Relaxed point defects in RbInTe2 (I4/mcm)

Each is one defect in a periodic cell, named by the atoms that it adds and removes. Nearby atoms may have rearranged, and its site needn't be the most stable one. Unless it was free, the lattice is the bulk crystal's, which may come from another functional.

Te in place of one In atom (In11Rb12Te25, charge +1), relaxed in r2SCAN:
48
Lattice="-8.9584 8.9584 0 8.9584 8.9584 0 4.4792 4.4792 -11.1829" pbc="T T T"
Te 10.475 11.922 -11.156
Te 7.445 14.953 -11.159
Te 2.97 16.411 -11.157
Rb -0.055 8.992 -9.319
Te 4.476 8.984 -9.284
Rb -4.444 13.378 -9.319
In -0.017 13.415 -9.338
In 8.939 13.419 -9.303
Rb 4.495 13.456 -9.325
Rb 0.029 17.931 -9.329
In 4.509 17.942 -9.336
Te 1.532 6.002 -7.503
Te 1.52 14.953 -7.526
Te 5.995 16.412 -7.466
Te 2.981 19.434 -7.471
Te -1.504 11.931 -7.425
Te 7.437 11.912 -7.423
Te 6.036 7.436 -7.328
Te 2.941 10.529 -7.294
Rb 4.445 4.449 -5.586
In 0.024 4.501 -5.621
Rb -0.037 8.917 -5.579
In 0.04 13.464 -5.619
Rb 4.495 13.506 -5.585
Rb 0.066 17.931 -5.586
In 4.454 17.892 -5.605
In 4.454 8.937 -5.453
Te -2.97 10.462 -3.783
Te 1.523 11.916 -3.776
Te -1.512 14.956 -3.787
Te 1.512 2.959 -3.75
Te -1.516 5.99 -3.747
Te 6.005 10.48 -3.688
Te 2.973 16.408 -3.685
Te 2.94 7.414 -3.601
In -0.03 4.445 -1.945
In -4.451 8.976 -1.864
Rb -0.053 9.036 -1.875
Rb -4.399 13.378 -1.88
In -0.025 13.409 -1.899
Rb 4.435 13.459 -1.874
Rb 0.027 17.872 -1.88
In 4.5 8.976 -1.806
Te 1.553 6.023 -0.167
Te 1.51 14.942 -0.075
Te -1.55 2.921 -0.047
Te -2.957 7.435 0
Te -5.992 10.471 -0.007

Rb in place of one Te atom (In12Rb13Te23, charge +1), relaxed in r2SCAN:
48
Lattice="-8.9584 8.9584 0 8.9584 8.9584 0 4.4792 4.4792 -11.1829" pbc="T T T"
Te 2.558 7.043 -11.103
Te 3.036 16.479 -11.13
In 4.363 8.839 -9.682
Rb -0.05 8.958 -9.327
Rb -4.479 13.38 -9.326
In -0.013 13.422 -9.302
In 4.572 18.008 -9.296
In 8.973 13.452 -9.248
Rb 4.348 13.601 -9.205
Rb 0.17 17.785 -9.207
Te 5.968 7.472 -7.678
Te 2.994 10.448 -7.685
Te 1.491 5.968 -7.391
Te -1.516 11.92 -7.42
Te 7.463 11.939 -7.354
Te 1.506 14.939 -7.433
Te 6.012 16.418 -7.445
Te 2.978 19.451 -7.45
In 4.498 8.982 -5.785
Rb 4.487 4.542 -5.628
Rb 0.053 8.952 -5.627
In 0.001 13.43 -5.58
In 4.404 17.847 -5.613
Rb 0.03 17.915 -5.553
Rb 4.495 13.482 -5.55
In 0.03 4.501 -5.402
Te -2.988 10.449 -3.857
Te 6.021 10.493 -3.897
Te 3.031 7.514 -3.773
Te 1.534 11.939 -3.731
Te -1.495 14.965 -3.737
Te 2.952 16.395 -3.661
Te 1.483 3.019 -3.46
Te -1.448 5.958 -3.461
In 4.586 9.066 -1.951
Rb -0.191 9.201 -1.981
Rb -4.239 13.243 -1.978
Rb 8.911 8.932 -1.85
In -4.449 8.989 -1.883
In 0.04 13.475 -1.877
Rb 4.456 13.39 -1.848
In -0.211 4.261 -1.478
Rb 2.236 6.721 -0.21
Te 5.861 7.367 -0.011
Te -2.934 7.484 -0.002
Te 2.889 10.344 -0.009
Te -5.951 10.502 -0.001
Te 1.563 14.996 -0.044

Rb in place of one Te atom (In12Rb13Te23, charge +3), relaxed in r2SCAN:
48
Lattice="-8.9584 8.9584 0 8.9584 8.9584 0 4.4792 4.4792 -11.1829" pbc="T T T"
Te 2.712 7.193 -11.163
Te 10.405 11.852 -11.15
Te 7.381 14.888 -11.149
Te 3.054 16.496 -11.14
Rb -0.139 9.093 -9.349
Rb -4.352 13.286 -9.345
In 8.941 13.416 -9.331
In 0.052 13.491 -9.33
In 4.577 18.009 -9.294
Rb 4.437 13.651 -9.214
Rb 0.203 17.876 -9.217
In 3.612 8.07 -8.68
Te 1.602 6.082 -7.603
Te 6.035 7.458 -7.466
Te 3.004 10.512 -7.495
Te 1.561 14.995 -7.464
Te -1.443 11.995 -7.44
Te 6.06 16.463 -7.443
Te 3.026 19.493 -7.45
Te 7.561 12.034 -7.303
In 4.551 9.034 -5.621
Rb 0.042 9.06 -5.618
Rb -4.38 13.477 -5.614
In 0.066 13.502 -5.591
Rb 4.519 13.601 -5.552
In 4.484 17.923 -5.61
In 0.171 4.631 -5.537
Rb 0.168 17.949 -5.547
Te -2.918 10.517 -3.834
Te 1.586 11.996 -3.75
Te -1.442 15.023 -3.753
Te 3.076 7.564 -3.722
Te 3.039 16.469 -3.658
Te 1.562 3.029 -3.626
Te -1.448 6.033 -3.644
Te 6.063 10.529 -3.648
In -0.986 3.493 -2.593
Rb -0.075 9.295 -1.952
In -4.372 9.063 -1.878
Rb -4.153 13.361 -1.945
In 0.051 13.491 -1.89
In 4.514 8.991 -1.768
Rb 4.33 13.536 -1.821
Rb 0.111 17.769 -1.819
Rb 1.004 5.542 -0.401
Te -2.862 7.516 -0.015
Te -5.921 10.572 -0.019
Te 1.569 15 -0.041

Rb in place of one Te atom (In12Rb13Te23, charge -1), relaxed in r2SCAN:
48
Lattice="-8.9584 8.9584 0 8.9584 8.9584 0 4.4792 4.4792 -11.1829" pbc="T T T"
Te 1.545 11.962 -11.177
Te 2.865 7.342 -11.141
Te 2.987 16.427 -11.139
In 4.646 9.104 -9.47
Rb 4.465 4.552 -9.33
Rb 0.088 8.941 -9.331
In -0.026 13.414 -9.301
In 9.01 13.492 -9.289
In 4.548 17.985 -9.321
Rb 4.314 13.499 -9.181
Rb 0.045 17.753 -9.18
Te 1.522 5.995 -7.46
Te 7.434 11.916 -7.513
Te 5.98 16.396 -7.464
Te 2.952 19.414 -7.471
Te -1.54 11.897 -7.446
Te 1.482 14.922 -7.421
Te 6.001 7.309 -7.305
Te 2.847 10.482 -7.32
In 4.437 8.915 -5.658
Rb 4.4 4.471 -5.618
Rb -0.005 8.88 -5.618
Rb 8.906 8.914 -5.555
In -0.04 13.394 -5.565
Rb 4.446 13.387 -5.56
In 4.383 17.827 -5.616
In 0.007 4.479 -5.538
Te 1.528 2.829 -3.883
Te -1.633 6.004 -3.88
Te -3 10.438 -3.84
Te 5.999 10.475 -3.825
Te 1.488 11.905 -3.705
Te -1.532 14.926 -3.712
Te 2.954 7.436 -3.621
Te 2.935 16.374 -3.643
Rb -0.195 9.053 -2.004
Rb -4.396 13.245 -1.998
In -4.458 8.977 -1.88
In 4.571 9.049 -1.917
Rb 8.916 9.078 -1.861
Rb 4.608 13.394 -1.854
In 0.015 13.456 -1.851
In 0.155 4.612 -1.74
Rb 2.327 6.822 -0.033
Te 5.927 7.389 -0.009
Te 2.915 10.415 -0.014
Te -5.958 10.497 -0.001
Te 1.563 14.996 -0.049

Rb in place of one Te atom (In12Rb13Te23, charge +2, atomic moments summing to 0.6 μB), relaxed in r2SCAN:
48
Lattice="-8.9584 8.9584 0 8.9584 8.9584 0 4.4792 4.4792 -11.1829" pbc="T T T"
Te 10.44 11.888 -11.155
Te 7.414 14.921 -11.162
Te 3.058 16.501 -11.122
Rb -0.094 9.079 -9.348
Rb -4.36 13.332 -9.34
In 8.964 13.445 -9.329
In 0.06 13.491 -9.316
In 4.59 18.02 -9.295
Rb 4.46 13.621 -9.207
Rb 0.173 17.891 -9.206
In 3.593 8.066 -8.654
Te 1.603 6.078 -7.561
Te 1.569 15.005 -7.453
Te 3.029 19.495 -7.458
Te 6.017 7.426 -7.419
Te 2.958 10.502 -7.439
Te -1.44 11.991 -7.426
Te 7.542 12.021 -7.359
Te 6.064 16.469 -7.449
Rb 0.036 9.014 -5.598
In 4.468 8.954 -5.57
Rb -4.423 13.469 -5.597
In 0.07 13.505 -5.585
Rb 4.541 13.57 -5.553
In 4.484 17.925 -5.615
In 0.165 4.627 -5.543
Rb 0.132 17.971 -5.549
Te -2.914 10.518 -3.84
Te 6.022 10.503 -3.756
Te 1.623 3.007 -3.671
Te -1.462 6.083 -3.676
Te 1.589 12.003 -3.739
Te -1.437 15.024 -3.744
Te 3.042 16.476 -3.658
Te 2.999 7.481 -3.613
In -0.992 3.471 -2.679
In -4.367 9.07 -1.873
Rb -0.055 9.274 -1.946
Rb -4.177 13.385 -1.937
In 0.056 13.496 -1.879
In 4.535 9.007 -1.801
Rb 4.392 13.534 -1.827
Rb 0.099 17.828 -1.825
Rb 0.959 5.5 -0.482
Te -1.687 2.79 -0.007
Te -2.853 7.531 -0.008
Te -5.91 10.57 -0.002
Te 1.583 15.012 -0.041

Rb in place of one In atom (In11Rb13Te24, charge -2), relaxed in r2SCAN:
48
Lattice="-8.9584 8.9584 0 8.9584 8.9584 0 4.4792 4.4792 -11.1829" pbc="T T T"
Te 10.471 11.918 -11.175
Te 7.438 14.949 -11.18
Te 6.024 19.449 -11.154
Te 2.942 16.377 -11.063
Rb 4.493 4.587 -9.32
Rb 4.49 8.931 -9.305
Rb 0.125 8.973 -9.317
Rb 8.815 8.967 -9.322
Rb 4.489 13.274 -9.318
In -0.021 13.417 -9.299
In 8.928 13.41 -9.343
In 4.509 17.937 -9.312
Te 1.511 5.983 -7.526
Te 1.524 14.957 -7.494
Te 2.976 19.432 -7.457
Te -1.515 11.92 -7.408
Te 7.44 11.92 -7.432
Te 5.998 16.409 -7.45
Te 6.236 7.217 -7.051
Te 2.754 10.702 -7.076
In 4.488 8.962 -5.681
In 0.024 4.497 -5.595
Rb 4.443 4.499 -5.565
Rb 0.026 8.922 -5.566
In 0.024 13.465 -5.57
Rb 4.492 13.457 -5.562
Rb 0.025 17.927 -5.558
In 4.457 17.894 -5.599
Te 1.507 2.962 -3.764
Te -1.519 5.989 -3.78
Te 3.008 7.491 -3.754
Te -2.965 10.473 -3.78
Te 5.996 10.471 -3.808
Te 1.482 11.946 -3.664
Te -1.493 14.919 -3.66
Te 2.967 16.407 -3.688
Rb 8.932 8.938 -1.9
In -4.454 8.985 -1.871
Rb 0.014 8.993 -1.892
In 4.517 8.994 -1.905
Rb -4.455 13.45 -1.89
Rb 4.454 13.41 -1.903
In -0.022 4.468 -1.82
In -0.024 13.412 -1.793
Te -1.718 2.769 -0.393
Te 1.69 6.179 -0.433
Te -2.974 7.457 -0.007
Te -5.981 10.467 -0.006

Rb in place of one In atom (In11Rb13Te24, charge -1, atomic moments summing to 0.6 μB), relaxed in r2SCAN:
48
Lattice="-8.9584 8.9584 0 8.9584 8.9584 0 4.4792 4.4792 -11.1829" pbc="T T T"
Te -1.517 14.944 -11.181
Te 6.01 19.435 -11.153
Te 10.475 11.904 -11.126
Te 7.427 14.957 -11.13
Te 2.939 16.382 -11.06
Rb 4.448 8.872 -9.397
Rb 4.512 4.523 -9.303
Rb 0.064 8.989 -9.304
Rb 8.851 8.953 -9.307
Rb 4.473 13.31 -9.308
In -0.022 13.417 -9.298
In 8.932 13.414 -9.308
In 4.503 17.931 -9.299
Te 1.539 6.01 -7.539
Te 1.517 14.95 -7.485
Te 2.974 19.436 -7.454
Te -1.509 11.926 -7.398
Te 7.429 11.905 -7.441
Te 6.003 16.407 -7.446
Te 2.818 10.673 -7.069
Te 6.214 7.275 -7.037
In 0.028 4.504 -5.649
Rb 4.465 4.507 -5.557
Rb 0.035 8.945 -5.557
In 4.489 8.962 -5.638
In 0.026 13.465 -5.554
Rb 4.487 13.465 -5.559
Rb 0.032 17.927 -5.554
In 4.464 17.901 -5.604
Te -1.524 6.016 -3.853
Te 1.53 2.96 -3.836
Te -2.965 10.474 -3.778
Te 1.49 11.939 -3.661
Te -1.497 14.923 -3.656
Te 2.971 16.418 -3.694
Te 3.008 7.488 -3.645
Te 6.001 10.48 -3.612
In 0.005 4.499 -1.985
In -4.455 8.987 -1.868
Rb -0.043 9.051 -1.887
Rb -4.399 13.397 -1.882
Rb 4.365 13.488 -1.896
Rb 0.051 17.806 -1.892
In 4.488 8.967 -1.793
In -0.031 13.404 -1.798
Te -1.725 2.762 -0.613
Te 1.688 6.172 -0.53
Te -2.977 7.447 -0.002

In in place of one Te atom (In13Rb12Te23, charge +1), relaxed in r2SCAN:
48
Lattice="-8.9584 8.9584 0 8.9584 8.9584 0 4.4792 4.4792 -11.1829" pbc="T T T"
Te 3.224 7.698 -11.162
Te 3 16.438 -11.134
In 8.901 13.376 -9.363
Rb 0.019 8.994 -9.336
Rb -4.44 13.447 -9.337
In 0.027 13.458 -9.312
In 4.55 17.981 -9.327
Rb 4.428 13.534 -9.235
Rb 0.094 17.865 -9.237
In 4.552 9.028 -8.922
Te 1.513 5.976 -7.606
Te -1.492 11.947 -7.456
Te 7.384 11.857 -7.512
Te 1.532 14.968 -7.457
Te 6.005 16.422 -7.461
Te 2.989 19.435 -7.463
Te 5.991 7.374 -7.228
Te 2.894 10.464 -7.23
In 8.954 13.428 -5.771
Rb 4.441 4.464 -5.614
Rb -0.015 8.91 -5.613
Rb 4.432 13.428 -5.576
In 0.014 13.454 -5.589
Rb -0.008 17.871 -5.57
In 4.442 17.875 -5.605
In 4.404 8.882 -5.41
Te -1.587 6 -3.96
Te 1.518 2.898 -3.941
Te -2.947 10.484 -3.832
Te 5.976 10.453 -3.678
Te 1.513 11.946 -3.724
Te -1.495 14.955 -3.728
Te 2.885 7.367 -3.577
Te 2.992 16.43 -3.638
In -0.012 4.482 -2.264
In -4.394 9.032 -1.879
Rb 8.965 9.006 -1.854
Rb -0.069 9.095 -1.946
Rb -4.347 13.357 -1.941
Rb 4.52 13.434 -1.851
In 0.011 13.453 -1.854
In 4.467 8.94 -1.829
In 1.148 5.686 -0.033
Te 5.956 7.382 -0.002
Te -2.885 7.495 -0.001
Te 2.908 10.43 -0.004
Te -5.93 10.54 -0.006
Te 1.561 14.991 -0.049

In in place of one Te atom (In13Rb12Te23, charge +3), relaxed in r2SCAN:
48
Lattice="-8.9584 8.9584 0 8.9584 8.9584 0 4.4792 4.4792 -11.1829" pbc="T T T"
Te 2.768 7.306 -11.174
In 4.103 10.343 -11.171
Te 1.523 11.995 -11.176
Te 2.992 16.455 -11.137
In 8.982 13.425 -9.382
Rb -0.144 9.095 -9.321
Rb -4.345 13.223 -9.334
In -0.014 13.509 -9.258
Rb 4.549 13.647 -9.253
Rb 0.063 17.945 -9.293
In 4.542 17.959 -9.308
In 3.777 7.967 -8.636
Te 1.621 6.114 -7.629
Te 3.102 10.458 -7.571
Te 1.582 14.993 -7.487
Te 3.008 19.466 -7.462
Te 6.15 7.356 -7.386
Te -1.445 11.973 -7.384
Te 6.08 16.479 -7.437
Te 7.588 12.062 -7.348
In 0.248 4.588 -5.586
In -4.457 8.979 -5.617
Rb 0.106 9.079 -5.617
In 4.704 9.065 -5.617
Rb -4.373 13.466 -5.594
In 0.089 13.523 -5.571
Rb 4.557 13.587 -5.564
Rb 0.151 17.907 -5.579
Te 1.686 2.908 -3.786
Te 3.144 7.634 -3.788
Te -2.902 10.512 -3.809
Te 6.156 10.615 -3.659
Te 1.597 12 -3.745
Te -1.461 14.992 -3.728
Te 3.049 16.438 -3.694
Te -1.332 5.996 -3.638
In -0.697 3.512 -2.549
In -4.427 9.082 -1.927
Rb 0.033 9.206 -1.923
Rb -4.348 13.442 -1.892
In 0.015 13.441 -1.871
Rb 4.362 13.538 -1.856
In 4.587 9.03 -1.822
Rb 0.125 17.73 -1.844
Te 6.008 7.423 -0.007
Te -5.946 10.503 -0.008
Te 3.002 10.476 -0.01
Te 1.556 14.95 -0.037

In in place of one Te atom (In13Rb12Te23, charge -1), loosely relaxed in r2SCAN:
48
Lattice="-8.9584 8.9584 0 8.9584 8.9584 0 4.4792 4.4792 -11.1829" pbc="T T T"
Te 1.582 11.949 -11.181
Te 10.262 11.858 -11.167
Te 7.437 15.079 -11.175
Te 3.075 7.465 -11.142
Te 2.949 16.46 -11.146
In 4.8 9.145 -9.398
Rb 4.407 4.514 -9.343
Rb 0.146 8.959 -9.331
In 0.002 13.4 -9.316
In 8.819 13.44 -9.299
In 4.525 17.963 -9.331
Rb 8.886 8.897 -9.244
Rb 4.449 13.506 -9.232
Te 1.467 5.928 -7.493
Te 1.497 14.934 -7.461
Te 5.993 16.419 -7.467
Te 2.94 19.398 -7.499
Te 5.953 7.346 -7.355
Te 2.961 10.441 -7.416
Te -1.517 11.907 -7.438
Te 7.369 11.9 -7.408
Rb 4.421 4.475 -5.621
Rb 0.013 8.88 -5.613
In 4.399 8.878 -5.598
Rb 8.873 8.874 -5.577
In -0.021 13.434 -5.579
In 4.4 17.859 -5.619
Rb 4.516 13.423 -5.533
In 8.962 13.377 -5.547
Te 1.553 2.733 -3.902
Te 5.953 10.426 -3.76
Te -2.988 10.45 -3.835
Te -1.436 5.923 -3.684
Te 1.522 11.969 -3.713
Te -1.547 14.925 -3.704
Te 2.97 16.368 -3.658
Te 2.876 7.426 -3.612
Rb -0.089 9.175 -1.954
Rb -4.513 13.321 -1.96
In -4.427 8.959 -1.882
In 4.405 9.022 -1.861
In 0.387 4.388 -1.805
Rb 8.852 8.985 -1.841
Rb 4.666 13.41 -1.834
In 0.006 13.465 -1.847
In 1.576 6.525 -0.247
Te -5.976 10.429 -0.014
Te 1.545 14.991 -0.032

In in place of one Te atom (In13Rb12Te23, charge +2, atomic moments summing to 0.6 μB), loosely relaxed in r2SCAN:
48
Lattice="-8.9584 8.9584 0 8.9584 8.9584 0 4.4792 4.4792 -11.1829" pbc="T T T"
Te 2.921 7.465 -11.103
Te 10.501 11.913 -11.114
Te 7.463 14.948 -11.113
Te 3.012 16.461 -11.106
Rb -0.021 9.036 -9.279
Rb -4.38 13.415 -9.3
In 8.981 13.435 -9.271
In 0.016 13.491 -9.261
Rb 4.531 13.513 -9.252
Rb 0.099 17.93 -9.254
In 4.57 17.969 -9.285
In 4.661 9.057 -9.158
Te 1.605 6.063 -7.526
Te 1.591 14.988 -7.482
Te 7.492 11.936 -7.384
Te -1.45 11.971 -7.395
Te 6.058 16.425 -7.432
Te 3.031 19.465 -7.444
Te 6.117 7.436 -7.345
Te 2.983 10.528 -7.35
In 0.189 4.512 -5.67
In 4.471 8.914 -5.613
Rb 0.05 8.958 -5.576
Rb -4.417 13.48 -5.586
In 0.088 13.507 -5.576
Rb 4.51 13.506 -5.574
Rb 0.117 17.877 -5.574
In 4.494 17.903 -5.607
Te 1.576 2.883 -3.777
Te -2.918 10.508 -3.811
Te -1.46 5.894 -3.726
Te 6.048 10.484 -3.673
Te 1.576 11.987 -3.726
Te -1.464 14.968 -3.722
Te 3.045 16.415 -3.671
Te 3.059 7.532 -3.626
In -0.895 3.344 -2.615
In -4.395 9.041 -1.912
Rb 0.032 9.267 -1.918
Rb -4.356 13.429 -1.869
In 0.031 13.455 -1.841
Rb 4.368 13.464 -1.816
Rb 0.111 17.716 -1.802
In 4.557 9.002 -1.731
In -0.29 5.909 -0.615
Te -2.907 7.491 -0.001
Te -5.907 10.492 -0.007
Te 1.58 14.965 -0.001

In in place of one Rb atom (In13Rb11Te24, charge +2), relaxed in r2SCAN:
48
Lattice="-8.9584 8.9584 0 8.9584 8.9584 0 4.4792 4.4792 -11.1829" pbc="T T T"
Te 1.493 11.977 -11.125
Te -1.558 14.93 -11.126
Te 2.888 16.356 -11.104
Te 5.45 19.819 -10.696
In 8.595 13.336 -9.451
In 4.542 8.959 -9.39
Rb 8.821 8.873 -9.303
Rb 0.065 9.047 -9.306
In 12.111 12.125 -9.338
Rb 4.422 13.363 -9.308
In -0.061 13.448 -9.239
In 4.404 17.613 -9.152
Te 1.872 5.51 -8.003
Te 5.963 7.405 -7.498
Te 3.016 10.453 -7.502
Te 7.382 11.896 -7.401
Te 1.523 14.987 -7.438
Te 6.168 16.35 -7.405
Te -1.414 11.94 -7.266
Te 2.836 19.131 -7.306
In 9.177 13.326 -5.745
Rb -4.344 13.448 -5.725
In 4.536 8.958 -5.65
Rb 4.403 13.485 -5.592
Rb 8.861 8.867 -5.503
Rb 0.235 9.178 -5.483
In 0.062 13.549 -5.454
In -4.192 8.844 -5.425
Te -1.248 6.056 -4.009
Te 1.596 2.911 -3.803
Te 6.034 10.603 -3.837
Te 3.036 7.526 -3.684
Te -2.828 10.533 -3.707
Te -1.593 15.044 -3.655
Te 3.047 16.488 -3.657
Te 1.55 12.216 -3.401
In 0.062 4.507 -1.989
In 4.408 9.292 -2
Rb -4.572 13.316 -1.946
Rb 4.731 13.644 -1.949
Rb 0.01 8.955 -1.837
In -4.419 9.084 -1.785
Rb 8.957 9.129 -1.752
In -0.216 13.609 -1.696
Te -1.479 3.048 -0.091
Te 1.542 6.024 -0.093
Te 5.638 7.313 -0.136
Te 2.917 10.659 -0.021

In in place of one Rb atom (In13Rb11Te24, charge +1, atomic moments summing to 0.6 μB), relaxed in r2SCAN:
48
Lattice="-8.9584 8.9584 0 8.9584 8.9584 0 4.4792 4.4792 -11.1829" pbc="T T T"
Te 1.497 11.956 -11.136
Te -1.529 14.955 -11.136
Te 2.914 16.356 -11.118
Te 5.747 19.589 -10.97
In 4.518 8.958 -9.359
In 8.728 13.383 -9.366
Rb 8.866 8.917 -9.31
Rb 0.008 9.016 -9.306
In 12.54 12.544 -9.349
In -0.065 13.431 -9.264
Rb 4.449 13.387 -9.311
In 4.457 17.74 -9.242
Te 1.651 5.794 -7.731
Te 5.99 7.448 -7.481
Te 2.989 10.461 -7.485
Te 1.504 14.965 -7.452
Te 7.387 11.906 -7.398
Te 6.056 16.365 -7.396
Te 2.906 19.297 -7.42
Te -1.478 11.922 -7.329
In 0.098 4.457 -5.669
Rb -4.398 13.498 -5.719
Rb 0.14 9.024 -5.567
In 4.515 8.966 -5.632
Rb 4.412 13.469 -5.575
In -4.364 8.915 -5.493
In 0.035 13.486 -5.51
Rb -0.046 17.85 -5.522
Te -1.412 6.013 -3.85
Te 1.542 2.961 -3.776
Te 6.031 10.552 -3.802
Te 3.023 7.485 -3.697
Te -2.893 10.517 -3.743
Te -1.533 14.992 -3.67
Te 1.529 12.037 -3.564
Te 2.999 16.48 -3.646
In 4.467 9.15 -1.951
In -0.009 4.461 -1.917
Rb -0.013 8.947 -1.854
Rb -4.534 13.368 -1.926
Rb 4.576 13.55 -1.865
In -4.424 9.061 -1.8
Rb 8.995 9.082 -1.757
In -0.107 13.489 -1.768
Te 1.523 5.995 -0.076
Te -1.519 2.99 -0.004
Te 5.823 7.399 -0.038
Te 2.922 10.545 -0.031

One Rb vacancy (In32Rb31Te64, charge -1), relaxed in r2SCAN:
127
Lattice="-17.9169 0 0 0 -17.9169 0 -8.9584 -8.9584 14.9106" pbc="T T T"
Te -14.894 -16.364 0.016
Te -1.546 -14.903 0.017
Te -16.371 -3.008 0.018
Te -3.023 -1.551 0.018
Te -11.907 -1.501 -0.001
In -13.443 -17.914 1.866
Rb -8.963 -17.911 1.864
In -4.477 -17.913 1.863
In -17.915 -13.445 1.864
Rb -13.427 -13.437 1.862
In -8.957 -13.435 1.866
Rb -4.492 -13.435 1.863
Rb -17.919 -8.951 1.862
In -13.433 -8.954 1.862
Rb -8.963 -8.952 1.862
In -4.481 -8.954 1.863
In -17.914 -4.469 1.866
Rb -13.428 -4.501 1.863
In -8.958 -4.484 1.865
Rb -4.487 -4.498 1.864
Te -14.897 -19.467 3.711
Te -6.009 -19.424 3.728
Te -11.91 -16.409 3.735
Te -3.02 -16.364 3.711
Te -16.366 -14.9 3.713
Te -7.454 -14.942 3.736
Te -19.418 -11.906 3.731
Te -10.471 -11.922 3.73
Te -14.94 -10.466 3.727
Te -5.996 -10.466 3.727
Te -2.976 -7.45 3.737
Te -11.922 -7.449 3.733
Te -16.41 -6.004 3.734
Te -7.447 -5.994 3.734
Te -19.467 -3.017 3.712
Te -10.465 -2.975 3.732
Rb -17.915 -17.917 5.144
In -13.42 -17.957 5.573
Rb -8.954 -17.923 5.596
In -4.497 -17.879 5.569
In -17.883 -13.425 5.573
Rb -13.436 -13.432 5.593
In -8.958 -13.427 5.6
Rb -4.478 -13.425 5.595
Rb -17.912 -8.962 5.595
In -13.431 -8.964 5.598
Rb -8.956 -8.966 5.648
In -4.487 -8.96 5.599
In -17.953 -4.491 5.576
Rb -13.441 -4.469 5.593
In -8.962 -4.486 5.599
Rb -4.48 -4.464 5.594
Te -16.415 -20.895 7.422
Te -20.893 -19.41 7.415
Te -14.938 -16.417 7.415
Te -19.418 -14.941 7.422
Te -7.449 -20.896 7.461
Te -11.915 -19.44 7.473
Te -6.001 -16.394 7.468
Te -10.465 -14.94 7.461
Te -16.397 -11.922 7.468
Te -7.457 -11.916 7.47
Te -20.888 -10.467 7.463
Te -11.917 -10.462 7.471
Te -5.998 -7.452 7.466
Te -14.941 -7.446 7.457
Te -19.438 -5.998 7.473
Te -10.46 -6 7.469
Rb -17.92 -17.909 9.188
Rb -22.395 -22.405 9.318
In -17.906 -22.391 9.305
Rb -13.435 -22.407 9.32
In -8.952 -22.404 9.338
In -22.39 -17.921 9.303
In -13.444 -17.907 9.303
Rb -8.962 -17.911 9.318
Rb -13.437 -13.452 9.318
Rb -22.397 -13.445 9.319
In -17.923 -13.447 9.304
In -8.963 -13.432 9.337
In -22.401 -8.961 9.334
Rb -17.92 -8.952 9.318
In -13.432 -8.951 9.334
Rb -8.961 -8.952 9.452
Te -16.403 -23.901 11.181
Te -7.46 -23.896 11.227
Te -19.421 -20.875 11.165
Te -10.482 -20.873 11.167
Te -23.901 -19.43 11.174
Te -14.959 -19.421 11.165
Te -20.878 -16.412 11.172
Te -11.932 -16.406 11.18
Te -16.412 -14.961 11.169
Te -7.434 -14.96 11.172
Te -19.431 -11.934 11.174
Te -10.457 -11.934 11.218
Te -23.893 -10.454 11.221
Te -14.961 -10.484 11.165
Te -11.936 -7.466 11.225
Te -20.872 -7.431 11.165
Rb -22.399 -22.382 13.045
In -17.92 -22.387 13.037
Rb -13.439 -22.39 13.041
In -22.39 -17.919 13.036
Rb -17.914 -17.924 12.991
In -13.445 -17.922 13.036
Rb -8.954 -17.923 13.041
Rb -22.397 -13.422 13.043
In -17.916 -13.444 13.035
Rb -13.436 -13.432 13.044
Rb -17.913 -8.965 13.042
In -9 -22.377 13.067
In -8.918 -13.447 13.065
In -13.458 -9.001 13.065
In -22.374 -8.917 13.065
Rb -8.964 -8.961 13.488
Te -14.972 -25.372 14.904
Te -19.421 -23.896 14.905
Te -25.372 -20.867 14.906
Te -16.411 -20.881 14.907
Te -20.882 -19.427 14.907
Te -11.932 -19.421 14.906
Te -23.899 -16.411 14.901
Te -14.952 -16.406 14.904
Te -19.423 -14.953 14.906
Te -10.458 -14.959 14.906
Te -16.412 -11.938 14.905
